Relaxed structures from a DFT study of these cases:
- an O vacancy with added 2 F near the interface of amorphous Al2O3 on amorphous InGaZn4O7
- an O vacancy near the interface of amorphous Al2O3 on amorphous InGaZn4O7

They can include metastable forms and reference structures, such as a clean host or a free molecule. Learned potentials proposed many of the starting structures, and made any amorphous part.

A periodic cell (Al52F2Ga11In11O154Zn44, charge +1, net moment 1 μB), relaxed in r2SCAN:
274
Lattice="11 0 0 0 11 0 0 0 25.5228" pbc="T T T"
O 2.207 0.335 0.067
Al 3.647 1.365 0.08
Zn 3.624 4.418 0.06
Zn 0.57 1.335 0.196
O 5.576 3.95 0.184
O 8.59 7.772 0.18
Zn 2.311 6.951 0.34
Al 10.707 4.605 0.359
Zn 10.55 7.935 0.437
Zn 5.117 8.647 0.385
Ga 6.674 0.517 0.52
O 7.037 9.75 0.599
In 7.578 5.832 0.655
O 3.236 8.844 0.801
Zn 8.65 2.318 1.422
O 6.039 7.214 1.444
O 3.021 5.614 1.462
O 4.003 1.88 1.737
O 10.447 1.561 1.84
O 6.911 1.371 2.136
O 7.796 3.994 2.071
O 0.887 7.623 2.11
In 7.777 8.466 2.126
O 10.875 4.489 2.156
In 5.749 3.205 2.277
Zn 4.495 6.525 2.392
Zn 1.376 5.727 2.582
O 8.72 6.618 2.588
Zn 2.391 8.886 2.625
Zn 10.735 10.902 2.794
O 9.567 9.368 2.98
Ga 3.078 0.951 3.06
O 1.698 10.671 3.072
Zn 0.351 2.786 3.165
O 4.902 4.876 3.331
Zn 10.497 7.669 3.53
In 8.969 4.826 3.644
O 3.826 7.907 3.642
O 6.981 9.59 3.676
O 2.175 2.419 3.818
Zn 6.34 0.616 3.854
O 4.422 10.979 3.854
O 5.523 2.498 4.389
Zn 5.301 8.939 4.447
O 1.977 5.467 4.457
In 3.448 3.843 4.641
Ga 8.684 10.008 4.623
O 10.217 3.361 4.719
O 10.318 0.162 4.807
Zn 5.757 5.757 4.843
O 0.961 8.373 4.872
O 9.974 6.309 5.058
Zn 2.642 7.302 5.093
Zn 1.089 10.326 5.139
O 7.58 5.015 5.28
O 7.705 0.435 5.382
O 6.36 7.381 5.61
Zn 4.318 0.514 5.721
In 0.403 4.817 5.748
O 8.931 8.64 5.84
Zn 9.451 1.564 5.921
Ga 8.144 6.852 5.931
O 4.663 4.643 6.086
O 2.465 0.209 6.21
In 6.473 3.232 6.163
O 5.109 9.756 6.212
In 10.777 7.955 6.601
O 1.851 3.546 6.655
O 3.324 7.732 6.859
Zn 6.684 10.787 6.927
Zn 1.513 1.626 6.988
O 5.419 1.442 7.065
O 8.206 2.459 7.149
Zn 5.383 8.175 7.285
O 0.601 6.16 7.423
O 0.801 9.451 7.545
Zn 2.798 9.582 7.46
O 10.714 1.459 7.596
O 8.724 6.846 7.752
Zn 4.682 5.101 7.95
O 6.258 4.03 8.204
Zn 2.362 6.771 8.209
O 6.732 9.521 8.414
Zn 9.711 2.847 8.545
Ga 1.982 3.784 8.511
O 5.583 6.732 8.542
Zn 4.228 1.158 8.583
Zn 0.067 10.83 8.662
Zn 6.983 2.329 8.785
O 2.566 2.085 8.939
Zn 7.291 5.599 8.869
Zn 10.22 5.697 8.889
O 3.866 10.264 8.961
O 3.122 5.086 9.102
In 8.378 8.464 9.191
O 8.778 4.444 9.345
O 0.381 3.99 9.359
O 9.515 10.13 9.675
O 2.358 7.711 9.836
O 5.685 1.366 9.933
O 8.552 2.011 10.056
Zn 5.669 10.186 10.071
O 10.363 7.137 10.19
O 1.161 10.941 10.299
O 7.498 7.019 10.414
Zn 5.505 7.254 10.413
In 2.828 9.57 10.735
Ga 8.543 0.341 10.798
In 2.156 1.659 11.039
Ga 1.011 7.257 10.963
Ga 8.411 3.636 11.112
Zn 3.495 5.08 11.118
O 6.581 3.873 11.303
Zn 0.397 4.312 11.312
O 4.756 8.804 11.281
O 7.18 10.272 11.28
Ga 5.408 2.426 11.401
Zn 10.769 9.98 11.45
O 3.714 3.182 11.588
Zn 8.945 6.878 11.733
O 9.629 4.888 11.809
O 3.486 0.263 11.858
O 1.687 5.731 11.914
O 4.903 6.115 11.945
O 1.14 8.743 12.033
O 9.708 0.388 12.206
O 0.702 2.62 12.172
O 9.335 8.607 12.601
Zn 6.429 5.24 12.742
O 8.422 2.638 12.875
Zn 4.731 7.812 13.034
Zn 7.702 9.592 13.029
O 5.623 1.579 13.11
Ga 10.146 1.939 13.169
Al 4.123 0.481 13.469
O 8.009 6.119 13.52
Al 1.955 6.04 13.73
Zn 10.901 8.513 13.698
Zn 9.666 5.144 13.767
O 2.971 7.476 13.863
Zn 4.228 3.306 13.958
Ga 7.066 2.385 14.113
O 6.38 8.254 14.116
Zn 1.52 2.614 14.222
O 0.263 6.562 14.187
O 3.194 1.679 14.269
O 6.106 4.051 14.313
O 2.618 4.489 14.304
O 0.202 1.127 14.391
O 10.504 3.597 14.409
O 4.164 9.929 14.415
O 7.059 10.623 14.555
O 1.117 9.537 14.828
Al 7.647 7.215 14.867
Al 2.744 8.842 14.971
Al 5.76 9.626 15.322
O 9.228 7.696 15.577
Al 0.237 10.893 15.577
O 7.74 1.838 15.725
O 9.584 10.366 15.924
Al 7.974 0.085 15.993
O 4.28 5.69 16.015
Al 10.845 6.797 15.99
O 4.547 3.205 16.149
Al 10.7 3.716 16.142
Al 5.87 4.764 16.055
Al 3.014 4.347 16.185
F 1.469 5.952 16.227
O 6.879 6.353 16.18
O 1.472 3.23 16.28
O 9.955 5.332 16.481
F 5.2 8.368 16.454
O 2.777 8.219 16.586
O 5.444 0.052 16.651
O 7.413 9.116 16.869
O 7.331 4.079 16.999
Al 9.324 8.925 16.984
O 0.814 0.521 17.053
Al 4.836 1.737 17.109
O 0.034 8.131 17.201
O 9.827 2.786 17.297
Al 3.546 6.573 17.449
Al 8.457 5.329 17.512
Al 1.58 1.955 17.552
Al 7.92 2.397 17.578
Al 6.455 7.571 17.698
O 7.803 0.412 17.805
O 3.267 1.468 17.905
O 3.037 4.772 17.919
Al 1.65 8.548 17.959
Al 6.291 10.393 18.134
O 6.088 2.338 18.234
O 5.08 6.584 18.413
O 7.791 6.648 18.503
O 2.444 7.184 18.702
O 9.408 9.579 18.707
O 2.178 10.038 18.79
O 1.092 2.945 18.93
O 5.96 8.873 18.984
O 9.21 4.663 19.069
Al 3.353 0.285 19.233
Al 10.181 3.144 19.154
Al 9 0.282 19.324
O 8.762 2.051 19.295
O 5.121 0.164 19.406
Al 2.483 4.175 19.452
Al 5.732 3.148 19.734
O 0.715 8.456 20.049
Al 9.975 8.587 20.022
O 3.922 3.161 20.096
O 6.479 4.74 20.05
O 1.179 5.293 20.112
Al 8.204 5.689 20.121
Al 5.227 5.989 20.067
O 10.707 0.332 20.293
Al 2.097 6.942 20.385
O 9.296 7.088 20.445
Al 1.186 10.175 20.415
Al 5.052 8.71 20.537
O 7.745 10.856 20.576
O 3.619 5.647 20.684
O 2.48 0.418 20.774
Al 6.112 0.425 20.976
O 10.575 3.094 20.994
O 3.317 8.393 20.988
O 5.887 2.154 21.184
O 5.884 7.235 21.165
Al 0.629 4.392 21.483
Al 10.763 1.49 21.703
O 9.566 9.248 21.653
O 5.318 10.001 21.694
Al 4.217 2.696 21.856
O 8.432 5.588 22.014
O 2.247 3.77 22.103
O 1.851 6.675 22.171
Al 9.053 7.342 22.18
Al 8.422 10.517 22.237
O 0.996 10.061 22.349
O 9.252 1.163 22.542
Al 3.338 5.385 22.545
Al 2.378 0.332 22.568
O 3.97 1.183 22.772
O 4.734 4.129 22.841
Al 2.989 8.127 22.763
O 6.838 0.384 22.984
O 1.097 1.624 22.966
O 10.837 4.851 23.011
O 7.66 7.99 22.998
Al 6.001 7.278 23.066
O 4.238 6.896 23.176
Al 8.991 4.624 23.341
O 10.453 7.529 23.286
O 7.586 3.427 23.402
Al 10.636 9.348 23.369
Al 5.08 10.59 23.413
O 3.276 9.886 23.525
Al 7.915 1.708 23.555
Al 0.834 6.395 23.682
Al 1.689 3.285 23.82
O 8.979 9.987 23.909
Al 6.076 4.264 23.996
O 2.327 5.134 24.13
O 5.79 8.909 24.115
O 6.565 5.931 24.195
O 1.954 7.904 24.247
Al 7.73 8.913 24.566
O 3.062 2.759 24.802
Al 2.143 9.597 25.044
O 5.073 0.438 25.104
O 0.428 3.179 25.136
O 9.101 4.761 25.133
O 0.316 9.588 25.093
O 8.028 1.509 25.281
O 0.371 6.175 25.453

A periodic cell (Al52F2Ga11In11O154Zn44, charge +1, net moment 1 μB), relaxed in HSE06:
274
Lattice="11 0 0 0 11 0 0 0 25.5228" pbc="T T T"
Al 3.654 1.359 0.036
Zn 3.62 4.399 0.064
Zn 0.588 1.354 0.177
O 5.569 3.922 0.169
O 8.613 7.782 0.173
Al 10.725 4.614 0.335
Zn 2.289 6.973 0.339
Zn 10.563 7.932 0.44
Zn 5.127 8.646 0.376
Ga 6.674 0.509 0.509
O 7.056 9.748 0.574
In 7.613 5.843 0.667
O 3.231 8.841 0.763
Zn 8.652 2.305 1.403
O 3.028 5.627 1.429
O 6.044 7.218 1.414
O 3.997 1.879 1.69
O 10.463 1.563 1.812
O 6.908 1.366 2.112
O 7.812 3.984 2.054
O 10.902 4.497 2.115
O 0.893 7.621 2.096
In 7.779 8.46 2.111
In 5.77 3.206 2.261
Zn 4.499 6.536 2.375
O 8.672 6.588 2.543
Zn 1.392 5.721 2.568
Zn 2.399 8.905 2.604
Zn 10.723 10.909 2.782
Ga 3.086 0.971 3.034
O 9.564 9.36 2.952
O 1.701 10.692 3.035
Zn 0.357 2.808 3.145
O 4.914 4.884 3.291
Zn 10.52 7.7 3.543
In 8.962 4.83 3.637
O 3.821 7.918 3.617
O 6.981 9.581 3.637
O 4.418 0.018 3.839
O 2.2 2.448 3.786
Zn 6.329 0.64 3.856
O 5.564 2.546 4.351
O 1.986 5.462 4.441
Zn 5.318 8.931 4.447
In 3.475 3.86 4.59
Ga 8.662 10 4.599
O 10.233 3.401 4.678
O 10.293 0.161 4.779
Zn 5.782 5.722 4.831
O 0.955 8.39 4.87
O 9.986 6.312 5.013
Zn 2.638 7.31 5.074
Zn 1.067 10.341 5.109
O 7.601 5.017 5.278
O 7.684 0.408 5.366
O 6.366 7.369 5.567
Zn 4.259 0.46 5.724
In 0.41 4.83 5.726
O 8.947 8.622 5.789
Zn 9.418 1.524 5.939
Ga 8.142 6.855 5.91
O 4.645 4.642 6.06
O 2.404 0.205 6.217
In 6.452 3.217 6.173
O 5.084 9.734 6.199
In 10.771 7.95 6.589
O 1.796 3.554 6.684
O 3.257 7.712 6.85
Zn 6.632 10.79 6.914
O 5.367 1.448 7.019
Zn 1.484 1.642 7.003
O 8.187 2.45 7.138
Zn 5.341 8.129 7.241
O 0.561 6.152 7.412
Zn 2.77 9.567 7.452
O 10.693 1.438 7.617
O 0.766 9.406 7.587
O 8.719 6.88 7.733
Zn 4.671 5.119 7.935
O 6.236 4.035 8.174
Zn 2.314 6.789 8.228
O 6.762 9.611 8.443
Zn 9.683 2.836 8.546
Ga 1.95 3.805 8.526
O 5.561 6.745 8.549
Zn 4.211 1.173 8.562
Zn 0.034 10.803 8.671
Zn 6.978 2.36 8.787
Zn 7.282 5.614 8.836
Zn 10.211 5.704 8.911
O 3.835 10.285 8.94
O 2.56 2.12 8.97
O 3.104 5.098 9.099
In 8.336 8.487 9.147
O 8.768 4.446 9.339
O 0.376 3.999 9.411
O 9.494 10.108 9.722
O 5.653 1.41 9.911
O 2.359 7.71 9.873
O 8.537 2.017 10.076
Zn 5.672 10.221 10.066
O 10.392 7.112 10.236
O 1.16 10.943 10.298
O 7.497 7.063 10.4
Zn 5.504 7.287 10.404
In 2.83 9.597 10.698
Ga 8.53 0.345 10.821
In 2.128 1.671 11.024
Ga 1.025 7.266 11.008
Ga 8.409 3.654 11.097
Zn 3.477 5.123 11.104
O 6.588 3.889 11.316
O 4.729 8.828 11.282
Ga 5.408 2.456 11.373
Zn 0.386 4.335 11.356
Zn 10.77 9.988 11.438
O 7.122 10.381 11.352
O 3.727 3.228 11.642
Zn 8.931 6.898 11.711
O 3.463 0.303 11.839
O 9.606 4.899 11.829
O 1.687 5.752 11.985
O 4.89 6.135 11.954
O 1.13 8.757 12.069
O 9.728 0.405 12.199
O 0.707 2.621 12.198
O 9.261 8.605 12.633
Zn 6.419 5.261 12.736
O 8.417 2.658 12.898
Zn 4.707 7.825 13.01
Zn 7.631 9.599 13.038
O 5.622 1.618 13.087
Ga 10.127 1.941 13.168
Al 4.138 0.551 13.425
O 7.97 6.125 13.562
Zn 10.827 8.482 13.68
Zn 4.172 3.366 13.816
Zn 9.628 5.155 13.779
Al 1.937 6.07 13.805
O 2.96 7.51 13.942
Ga 7.038 2.422 14.102
O 3.19 1.722 14.242
Zn 1.49 2.591 14.216
O 0.239 6.58 14.237
O 6.314 8.251 14.156
O 6.061 4.068 14.315
O 10.509 3.635 14.419
O 2.603 4.514 14.359
O 4.145 10 14.351
O 0.117 1.168 14.464
O 6.988 10.61 14.587
Al 2.694 9.016 14.789
O 1.023 9.58 14.766
Al 7.581 7.212 14.899
Al 5.692 9.604 15.352
O 9.164 7.644 15.645
Al 0.149 10.902 15.61
O 7.692 1.854 15.725
O 9.498 10.337 15.927
Al 7.913 0.112 15.979
Al 10.844 6.805 16.032
Al 10.698 3.688 16.143
Al 5.865 4.734 16.059
O 4.244 5.628 16.118
O 4.561 3.171 16.163
Al 3.025 4.238 16.178
O 6.747 6.377 16.188
O 1.46 3.188 16.301
F 1.532 6.109 16.262
O 10.02 5.317 16.544
F 4.912 8.408 16.451
O 2.437 8.868 16.523
O 5.404 0.039 16.67
O 7.28 9.045 16.871
O 7.355 4.099 16.996
Al 9.248 8.902 16.987
O 0.761 0.448 17.087
Al 4.834 1.718 17.129
O 10.986 8.149 17.226
O 9.798 2.787 17.301
Al 1.554 1.863 17.538
Al 7.903 2.394 17.564
Al 8.533 5.272 17.566
Al 3.633 6.235 17.665
Al 6.448 7.5 17.714
O 7.76 0.377 17.792
O 3.259 1.466 17.927
O 3.012 4.599 17.967
Al 1.517 8.627 18.125
Al 6.253 10.338 18.121
O 6.092 2.35 18.236
O 5.152 6.455 18.502
O 7.822 6.604 18.502
O 2.525 7.234 18.582
O 9.328 9.557 18.7
O 1.067 2.833 18.937
O 2.231 10.063 18.896
O 5.908 8.816 18.974
O 9.251 4.631 19.114
Al 10.173 3.086 19.157
Al 3.375 0.317 19.285
Al 8.964 0.262 19.309
O 8.735 2.025 19.28
O 5.142 0.155 19.414
Al 2.442 3.966 19.477
Al 5.766 3.112 19.761
O 0.697 8.515 19.904
Al 9.954 8.591 20.001
O 3.947 3.11 20.128
O 6.543 4.684 20.114
O 1.264 5.242 20.059
Al 8.249 5.665 20.147
Al 5.325 5.941 20.174
O 10.684 0.338 20.284
Al 2.257 6.843 20.333
O 9.329 7.075 20.443
Al 1.182 10.227 20.424
Al 5.064 8.679 20.544
O 7.746 10.825 20.578
O 3.693 5.641 20.7
O 2.471 0.49 20.807
Al 6.125 0.393 20.99
O 10.592 3.1 20.985
O 3.339 8.328 20.954
O 5.907 2.121 21.206
O 5.939 7.236 21.197
Al 0.64 4.418 21.464
O 9.578 9.236 21.634
Al 10.765 1.496 21.698
O 5.306 9.979 21.686
Al 4.25 2.663 21.886
O 8.45 5.593 22.017
O 2.25 3.763 22.069
O 1.862 6.642 22.112
Al 9.069 7.345 22.177
Al 8.445 10.512 22.231
O 1 10.06 22.319
O 9.25 1.167 22.525
Al 3.353 5.361 22.549
Al 2.378 0.339 22.587
Al 3.003 8.096 22.734
O 3.985 1.162 22.799
O 4.753 4.113 22.84
O 6.848 0.359 22.966
O 1.089 1.625 22.961
O 10.842 4.856 22.985
O 7.685 7.984 23.012
Al 6.023 7.276 23.094
O 4.256 6.876 23.161
Al 8.998 4.628 23.344
O 10.479 7.524 23.251
O 7.598 3.426 23.396
Al 10.657 9.331 23.357
Al 5.083 10.56 23.411
Al 7.911 1.701 23.537
O 3.28 9.859 23.484
Al 0.854 6.389 23.653
Al 1.687 3.291 23.795
O 9.008 9.984 23.889
Al 6.091 4.258 24.008
O 2.328 5.123 24.096
O 5.798 8.896 24.101
O 6.584 5.92 24.204
O 1.967 7.882 24.197
Al 7.759 8.917 24.565
O 3.058 2.757 24.771
Al 2.154 9.583 25.003
O 5.077 0.41 25.093
O 0.431 3.191 25.103
O 9.115 4.772 25.122
O 0.338 9.56 25.062
O 8.019 1.5 25.257
O 0.385 6.181 25.419
O 2.211 0.333 25.502

A periodic cell (Al52F2Ga11In11O154Zn44), relaxed in HSE06:
274
Lattice="11 0 0 0 11 0 0 0 25.5228" pbc="T T T"
O 2.199 0.337 0.025
Zn 3.623 4.42 0.047
Al 3.642 1.361 0.055
Zn 0.568 1.346 0.179
O 5.574 3.943 0.169
O 8.587 7.782 0.163
Al 10.709 4.614 0.328
Zn 2.28 6.979 0.343
Zn 10.542 7.942 0.416
Zn 5.11 8.648 0.359
Ga 6.667 0.514 0.5
In 7.588 5.84 0.649
O 7.033 9.75 0.573
O 3.223 8.854 0.773
Zn 8.645 2.3 1.413
O 3.021 5.631 1.431
O 6.029 7.217 1.406
O 4.001 1.872 1.708
O 10.452 1.556 1.824
O 6.899 1.363 2.111
O 7.803 3.979 2.057
O 10.89 4.496 2.11
O 0.884 7.623 2.094
In 7.765 8.459 2.101
In 5.761 3.204 2.261
Zn 4.491 6.536 2.376
O 8.658 6.588 2.538
Zn 1.381 5.722 2.563
Zn 2.39 8.905 2.609
Zn 10.728 10.903 2.799
O 9.552 9.36 2.948
Ga 3.077 0.963 3.046
Zn 0.351 2.808 3.141
O 1.696 10.686 3.057
O 4.904 4.88 3.294
Zn 10.507 7.697 3.535
In 8.955 4.831 3.632
O 3.814 7.914 3.622
O 6.969 9.571 3.635
O 4.414 0.014 3.849
O 2.192 2.447 3.785
Zn 6.321 0.635 3.853
O 5.56 2.541 4.358
O 1.978 5.457 4.437
Zn 5.309 8.926 4.453
In 3.464 3.857 4.598
Ga 8.65 9.991 4.595
O 10.226 3.399 4.674
O 10.283 0.147 4.79
Zn 5.773 5.714 4.834
O 0.94 8.374 4.868
O 9.977 6.302 5.009
Zn 2.627 7.307 5.075
Zn 1.043 10.319 5.168
O 7.594 5.01 5.278
O 7.674 0.398 5.365
O 6.356 7.36 5.573
Zn 4.261 0.456 5.735
In 0.404 4.821 5.723
O 8.934 8.611 5.781
Zn 9.411 1.508 5.949
Ga 8.132 6.846 5.91
O 4.64 4.635 6.064
O 2.411 0.205 6.226
In 6.449 3.207 6.179
O 5.082 9.728 6.205
In 10.754 7.933 6.59
O 1.802 3.552 6.677
O 3.255 7.708 6.848
Zn 6.631 10.782 6.922
O 5.369 1.439 7.036
Zn 1.491 1.637 7.021
O 8.179 2.438 7.142
Zn 5.345 8.128 7.255
O 0.557 6.144 7.406
O 0.749 9.437 7.523
Zn 2.767 9.558 7.47
O 10.69 1.436 7.613
O 8.723 6.876 7.73
Zn 4.67 5.112 7.941
O 6.232 4.026 8.177
Zn 2.319 6.765 8.218
O 6.756 9.589 8.441
Zn 9.676 2.83 8.546
Ga 1.953 3.793 8.525
Zn 4.21 1.158 8.581
O 5.564 6.735 8.556
Zn 0.043 10.802 8.674
Zn 6.96 2.354 8.806
Zn 7.278 5.605 8.85
Zn 10.2 5.691 8.911
O 2.548 2.101 8.956
O 3.83 10.272 8.956
O 3.104 5.086 9.101
In 8.337 8.478 9.161
O 8.756 4.434 9.346
O 0.365 3.993 9.383
O 9.499 10.102 9.703
O 2.334 7.725 9.835
O 5.652 1.382 9.936
O 8.53 2.007 10.069
Zn 5.672 10.202 10.08
O 10.383 7.105 10.223
O 1.162 10.935 10.297
O 7.507 7.053 10.41
Zn 5.512 7.267 10.419
In 2.828 9.578 10.727
Ga 8.537 0.337 10.81
In 2.138 1.651 11.04
Ga 1.023 7.255 10.988
Ga 8.401 3.634 11.113
Zn 3.495 5.076 11.127
O 6.577 3.853 11.332
Zn 0.383 4.316 11.335
O 4.735 8.811 11.284
O 7.151 10.337 11.338
Ga 5.392 2.417 11.415
Zn 10.763 9.966 11.444
O 3.705 3.178 11.604
Zn 8.944 6.898 11.73
O 9.609 4.879 11.823
O 3.455 0.268 11.878
O 1.689 5.732 11.941
O 4.902 6.116 11.954
O 1.144 8.745 12.043
O 9.732 0.402 12.183
O 0.707 2.618 12.183
O 9.335 8.611 12.632
Zn 6.421 5.237 12.755
O 8.422 2.629 12.896
Zn 4.711 7.82 13.027
Zn 7.697 9.595 13.038
O 5.604 1.586 13.13
Ga 10.146 1.931 13.169
Al 4.103 0.485 13.481
O 7.995 6.125 13.537
Zn 10.915 8.518 13.706
Zn 9.653 5.147 13.775
Al 1.949 6.044 13.758
O 2.962 7.48 13.889
Zn 4.214 3.302 13.966
Ga 7.059 2.384 14.121
O 6.367 8.258 14.133
Zn 1.505 2.601 14.242
O 0.259 6.569 14.208
O 3.186 1.679 14.292
O 6.096 4.045 14.33
O 2.616 4.495 14.327
O 0.176 1.132 14.41
O 10.506 3.611 14.423
O 4.152 9.936 14.431
O 7.054 10.621 14.577
O 1.113 9.548 14.847
Al 7.634 7.219 14.88
Al 2.732 8.848 14.991
Al 5.751 9.629 15.325
O 9.211 7.69 15.604
Al 0.23 10.905 15.601
O 7.723 1.838 15.739
O 9.572 10.367 15.934
Al 7.965 0.089 16.006
O 4.276 5.683 16.031
Al 10.835 6.8 16.006
Al 10.698 3.722 16.149
Al 5.861 4.76 16.064
O 4.545 3.203 16.171
Al 3.014 4.338 16.195
F 1.454 5.955 16.245
O 6.861 6.354 16.19
O 1.467 3.229 16.293
O 9.949 5.336 16.496
F 5.193 8.384 16.469
O 2.771 8.215 16.601
O 5.441 0.055 16.662
O 7.406 9.112 16.891
O 7.321 4.082 17.007
Al 9.319 8.929 16.989
O 0.816 0.508 17.066
Al 4.835 1.734 17.127
O 0.027 8.133 17.212
O 9.81 2.807 17.302
Al 1.57 1.934 17.546
Al 8.454 5.319 17.522
Al 3.534 6.57 17.453
Al 7.916 2.401 17.579
Al 6.448 7.566 17.701
O 7.797 0.41 17.813
O 3.264 1.467 17.917
O 3.033 4.77 17.923
Al 1.644 8.548 17.975
Al 6.292 10.38 18.13
O 6.087 2.343 18.246
O 5.067 6.593 18.422
O 7.776 6.633 18.509
O 2.43 7.172 18.704
O 9.4 9.581 18.71
O 2.204 10.013 18.817
O 1.084 2.936 18.921
O 5.96 8.87 18.992
Al 10.175 3.141 19.146
O 9.204 4.662 19.082
Al 3.353 0.275 19.231
Al 8.998 0.28 19.319
O 8.765 2.045 19.291
O 5.121 0.161 19.399
Al 2.465 4.148 19.433
Al 5.719 3.155 19.738
O 0.709 8.46 20.044
Al 9.975 8.594 20.019
O 3.914 3.17 20.096
O 6.468 4.742 20.057
O 1.194 5.275 20.114
Al 8.197 5.695 20.119
Al 5.226 5.996 20.069
O 10.704 0.325 20.288
Al 2.123 6.92 20.385
O 9.28 7.102 20.437
Al 1.191 10.173 20.405
Al 5.053 8.71 20.537
O 7.743 10.861 20.573
O 3.629 5.656 20.697
O 2.474 0.428 20.768
Al 6.108 0.429 20.962
O 10.581 3.085 20.985
O 3.326 8.381 20.989
O 5.868 2.153 21.18
O 5.885 7.238 21.168
Al 0.637 4.377 21.478
O 9.561 9.251 21.649
Al 10.766 1.481 21.692
O 5.315 10.009 21.682
Al 4.198 2.7 21.854
O 8.434 5.593 22.003
O 2.255 3.758 22.097
O 1.856 6.668 22.161
Al 9.05 7.347 22.17
Al 8.422 10.524 22.228
O 0.99 10.073 22.339
O 9.253 1.165 22.535
Al 3.339 5.382 22.542
Al 2.371 0.336 22.557
O 3.959 1.185 22.769
O 4.732 4.124 22.843
Al 2.998 8.118 22.754
O 6.838 0.388 22.97
O 1.092 1.627 22.953
O 10.834 4.851 22.993
O 7.66 7.985 22.995
Al 6.003 7.274 23.061
O 4.242 6.888 23.179
Al 8.989 4.632 23.329
O 10.456 7.529 23.261
Al 10.633 9.345 23.347
O 7.591 3.429 23.392
Al 5.074 10.591 23.396
Al 7.914 1.709 23.541
O 3.274 9.883 23.502
Al 0.836 6.395 23.662
Al 1.688 3.288 23.809
O 8.976 9.988 23.893
Al 6.079 4.263 23.99
O 2.32 5.13 24.112
O 5.787 8.91 24.091
O 6.572 5.926 24.187
O 1.953 7.905 24.222
Al 7.727 8.916 24.551
O 3.049 2.76 24.798
Al 2.136 9.6 25.012
O 5.069 0.435 25.084
O 0.418 3.184 25.107
O 9.101 4.774 25.115
O 0.314 9.582 25.065
O 8.018 1.507 25.262
O 0.366 6.185 25.424
